Relaxed crystal structures

Rb2Mg3Te4 (Ibam), relaxed in r2SCAN+rVV10:
{"group": "Ibam", "cell": {"a": 6.593, "b": 12.712, "c": 15.248}, "sites": [["Rb", "8j", 0.2349, 0.1227, 0], ["Mg", "4b", 0.5, 0, 0.25], ["Mg", "8g", 0, 0.232, 0.25], ["Te", "16k", 0.2275, 0.3694, 0.1407]]}

RbInTe2 (I4/mcm), relaxed in rev-vdW-DF2:
{"group": "I4/mcm", "cell": {"a": 8.815, "c": 7.427}, "sites": [["Rb", "4a", 0, 0, 0.25], ["In", "4b", 0, 0.5, 0.25], ["Te", "8h", 0.1741, 0.6741, 0]]}

LiInTe2 (I-42d), relaxed in rev-vdW-DF2:
{"group": "I-42d", "cell": {"a": 6.488, "c": 12.725}, "sites": [["Li", "4a", 0, 0, 0], ["In", "4b", 0, 0, 0.5], ["Te", "8d", 0.2412, 0.25, 0.125]]}
